Relaxed surfaces of AlLiMgBeTe4 (I-4)

Miller indices refer to the conventional cell with roughly a = 6.2 Å, c = 11.9 Å. A slab's termination, or an adsorbate's site, needn't be the most stable one. Unless it was free, the lattice is the bulk crystal's, which may come from another functional.

A (110) slab (3 Al, 3 Be, 3 Li, 3 Mg and 12 Te atoms), relaxed in r2SCAN+rVV10 with the first 8 atoms held:
24
Lattice="7.3559 0 0 -2.108 7.0474 0 0 0 25.5559" pbc="T T F"
Te 0.07 2.616 11.553
Al 0 0 11.749
Li 2.624 3.524 11.749
Te 2.762 6.231 11.945
Be 3.678 0 13.946
Mg -1.054 3.524 13.946
Te -0.783 6.304 13.889
Te 3.716 2.467 14.003
Te 2.603 6.206 7.034
Te 0.011 2.819 7.414
Li 7.217 0.087 7.551
Al 2.272 3.865 7.887
Te 3.966 2.758 9.483
Be -1.02 3.516 9.517
Mg 1.61 7.021 9.503
Te -0.988 5.982 9.635
Te 2.756 6.144 15.89
Al 2.62 3.535 16.159
Te 0.138 2.659 16.335
Li -2.014 6.932 16.34
Be 6.073 3.902 17.813
Mg 3.329 0.179 17.896
Te 3.898 2.892 18.351
Te -1.036 6.011 18.734

A (102) slab (5 Al, 5 Be, 5 Li, 5 Mg and 20 Te atoms), relaxed in r2SCAN+rVV10 with the first 8 atoms held:
40
Lattice="6.2131 0 0 0 17.136 0 0 0 23.1225" pbc="T T F"
Te 4.562 6.091 11.438
Te 4.838 10.36 11.54
Mg 0 3.841 11.584
Al 0 8.125 11.584
Be 0 12.409 11.584
Li 0 16.693 11.584
Te 4.481 1.65 11.675
Te 4.758 14.4 11.684
Te 4.666 10.596 6.868
Te 4.191 6.158 7.184
Te 4.786 14.83 7.155
Te 4.628 1.64 7.3
Li 5.873 4.083 7.522
Mg 5.777 8.215 7.778
Al 5.827 12.58 7.848
Be 5.819 16.862 7.944
Be 3.168 6.054 9.34
Li 3.221 10.31 9.274
Al 3.126 1.86 9.39
Te 1.702 4.037 9.38
Mg 3.123 14.681 9.433
Te 1.491 16.897 9.356
Te 1.673 8.071 9.547
Te 1.474 12.439 9.597
Te 1.451 12.386 13.6
Be 3.099 1.572 13.726
Te 1.773 16.655 13.653
Te 1.707 3.622 13.79
Te 1.376 7.952 13.795
Mg 3.17 10.155 13.848
Al 3.145 14.373 13.798
Li 3.217 5.949 13.874
Al 5.846 3.757 15.286
Be 5.761 7.955 15.348
Mg 5.805 16.463 15.295
Li 5.882 12.079 15.687
Te 4.435 1.671 15.821
Te 4.579 9.779 16.146
Te 4.353 14.331 16.073
Te 4.838 5.889 16.161

A (101) slab (6 Al, 6 Be, 6 Li, 6 Mg and 24 Te atoms), relaxed in r2SCAN+rVV10 with the first 22 atoms held:
48
Lattice="7.3559 0 0 -2.108 11.2637 0 0 0 30.8127" pbc="T T F"
Te -0.07 5.37 12.072
Te 2.554 11.002 12.072
Li 4.732 4.65 12.658
Li 0 10.282 12.658
Te 0.783 1.241 13.488
Te 3.407 6.873 13.488
Be 5.786 0.731 14.032
Be 1.054 6.363 14.032
Te 4.594 2.803 14.647
Te -0.138 8.435 14.647
Al 2.108 2.445 15.406
Al 4.732 8.077 15.406
Te 1.016 4.775 15.921
Te 3.64 10.407 15.921
Mg 5.786 4.159 16.781
Mg 1.054 9.791 16.781
Te 2.038 0.961 17.57
Te 4.662 6.593 17.57
Li 6.84 0.24 18.155
Li 2.108 5.872 18.155
Te 5.515 2.463 18.986
Te 0.783 8.095 18.986
Li 2.734 9.256 7.592
Te 3.398 0.186 7.92
Te 6.069 5.64 7.903
Te -0.105 1.63 8.986
Be 4.102 5.318 9.097
Be -0.716 11.043 9.123
Te 2.505 7.134 9.157
Al -0.041 6.744 9.83
Al 4.821 1.178 9.869
Te -1.111 9.116 10.435
Te 3.625 3.464 10.482
Mg 0.972 2.924 11.231
Mg 3.641 8.575 11.305
Be 5.799 7.62 19.503
Be 3.2 1.899 19.564
Te 1.898 3.966 20.102
Te 4.556 9.644 20.179
Al -0.58 3.57 21.01
Al 2.026 9.335 20.965
Te 5.724 5.99 21.363
Te 3.207 0.441 21.534
Mg 0.474 0.329 21.777
Mg 3.013 5.789 21.781
Te 6.708 2.313 23.202
Te 2.158 7.946 23.194
Li -0.309 7.066 23.373

A (001) slab (3 Al, 3 Be, 3 Li, 3 Mg and 12 Te atoms), relaxed in r2SCAN+rVV10 with the first 14 atoms held:
24
Lattice="6.2131 0 0 0 6.2131 0 0 0 32.0194" pbc="T T F"
Li 0 0 11.553
Al 3.107 3.107 11.553
Te 1.455 1.732 13.06
Te 4.758 4.481 13.06
Mg 3.107 0 14.503
Be 0 3.107 14.503
Te 4.838 1.651 15.946
Te 1.375 4.562 15.946
Al 0 0 17.453
Li 3.107 3.107 17.453
Te 1.651 1.375 18.96
Te 4.562 4.838 18.96
Be 3.107 0 20.403
Mg 0 3.107 20.403
Te 1.531 0.969 6.931
Mg 0.374 2.7 8.548
Be 2.669 0.354 8.795
Te 4.464 1.479 9.998
Te 1.692 4.696 10.014
Te 4.527 1.391 21.892
Te 1.71 4.801 21.851
Al 2.663 2.733 23.126
Li 0.27 0.166 23.713
Te 1.453 2.111 25.133

A (110) slab (5 Al, 5 Be, 5 Li, 5 Mg and 20 Te atoms), relaxed in r2SCAN+rVV10 with the first 16 atoms held:
40
Lattice="7.3559 0 0 -2.108 7.0474 0 0 0 34.3426" pbc="T T F"
Be 3.678 0 13.946
Mg -1.054 3.524 13.946
Te -0.783 6.304 13.889
Te 3.716 2.467 14.003
Te 2.694 6.14 15.947
Li 0 0 16.142
Al 2.624 3.524 16.142
Te 0.138 2.707 16.338
Mg 3.678 0 18.339
Te 3.949 2.781 18.282
Be -1.054 3.524 18.339
Te -1.016 5.991 18.396
Te 0.07 2.616 20.34
Al 0 0 20.536
Li 2.624 3.524 20.536
Te 2.762 6.231 20.731
Te 2.588 6.216 7.03
Te -0.011 2.83 7.402
Li 7.202 0.098 7.554
Al 2.25 3.875 7.883
Te 3.942 2.771 9.483
Be -1.042 3.525 9.504
Mg 1.592 7.035 9.494
Te -1.002 5.99 9.635
Te 0.046 2.62 11.54
Al -0.002 0.006 11.758
Li 2.61 3.522 11.768
Te 2.754 6.243 11.933
Be 3.671 0.009 22.707
Mg 6.29 3.518 22.719
Te -0.793 6.312 22.701
Te 3.692 2.478 22.807
Te 2.742 6.155 24.671
Al 2.6 3.551 24.96
Te 0.118 2.67 25.122
Li -2.032 6.944 25.147
Be 6.053 3.913 26.603
Mg 3.313 0.188 26.678
Te 3.882 2.901 27.148
Te -1.046 6.018 27.529

A (102) slab (8 Al, 8 Be, 8 Li, 8 Mg and 32 Te atoms), relaxed in r2SCAN+rVV10 with the first 19 atoms held:
64
Lattice="6.2131 0 0 0 17.136 0 0 0 29.5399" pbc="T T F"
Te 4.481 1.65 11.675
Te 4.758 14.4 11.684
Te 1.455 12.406 13.577
Be 3.107 1.588 13.723
Li 3.107 5.872 13.723
Mg 3.107 10.156 13.723
Al 3.107 14.44 13.723
Te 1.732 16.675 13.679
Te 1.651 3.579 13.823
Te 1.375 7.965 13.814
Te 4.562 1.585 15.717
Te 4.838 5.854 15.818
Al 0 3.62 15.863
Be 0 7.904 15.863
Li 0 12.188 15.863
Mg 0 16.472 15.863
Te 4.758 9.894 15.962
Te 4.481 14.28 15.953
Te 1.455 7.9 17.856
Te 4.681 10.606 6.851
Te 4.196 6.168 7.156
Te 4.776 14.842 7.168
Te 4.615 1.637 7.302
Li 5.866 4.078 7.528
Mg 5.779 8.222 7.77
Al 5.818 12.593 7.854
Be 5.816 16.873 7.964
Li 3.197 10.337 9.221
Be 3.186 6.056 9.315
Al 3.128 1.858 9.408
Te 1.712 4.047 9.372
Mg 3.104 14.695 9.438
Te 1.47 16.908 9.399
Te 1.682 8.081 9.541
Te 1.454 12.451 9.614
Te 4.557 6.102 11.419
Te 4.824 10.354 11.5
Mg 0.003 3.854 11.569
Al 0.019 8.117 11.576
Be 6.201 12.388 11.634
Li 6.189 16.7 11.648
Mg 3.076 5.654 17.924
Li 3.086 1.339 17.956
Al 3.106 9.949 17.985
Te 1.711 12.163 17.974
Be 3.111 14.192 18.025
Te 1.354 3.456 18.117
Te 1.634 16.183 18.119
Te 4.849 1.315 20.045
Te 4.559 14.175 20.024
Be 6.155 3.371 20.154
Te 4.762 5.418 20.166
Te 4.476 9.753 20.197
Al 0.028 16.175 20.219
Li 0.073 7.727 20.288
Mg 0.071 11.954 20.291
Mg 2.662 1.125 21.681
Al 2.697 5.552 21.677
Be 2.646 9.759 21.755
Li 2.755 13.9 22.097
Te 1.29 3.47 22.235
Te 1.217 16.143 22.506
Te 1.708 7.692 22.55
Te 1.485 11.579 22.585
